Relaxed crystal structures

CuGeAsS (Pmn21), relaxed in r2SCAN:
{"group": "Pmn2_1", "cell": {"a": 3.848, "b": 7.65, "c": 5.459}, "sites": [["Cu", "2a", 0, 0.8877, 0], ["S", "2a", 0, 0.1179, 0.7288], ["Ge", "2a", 0, 0.3686, 0.9396], ["As", "2a", 0, 0.648, 0.7195]]}
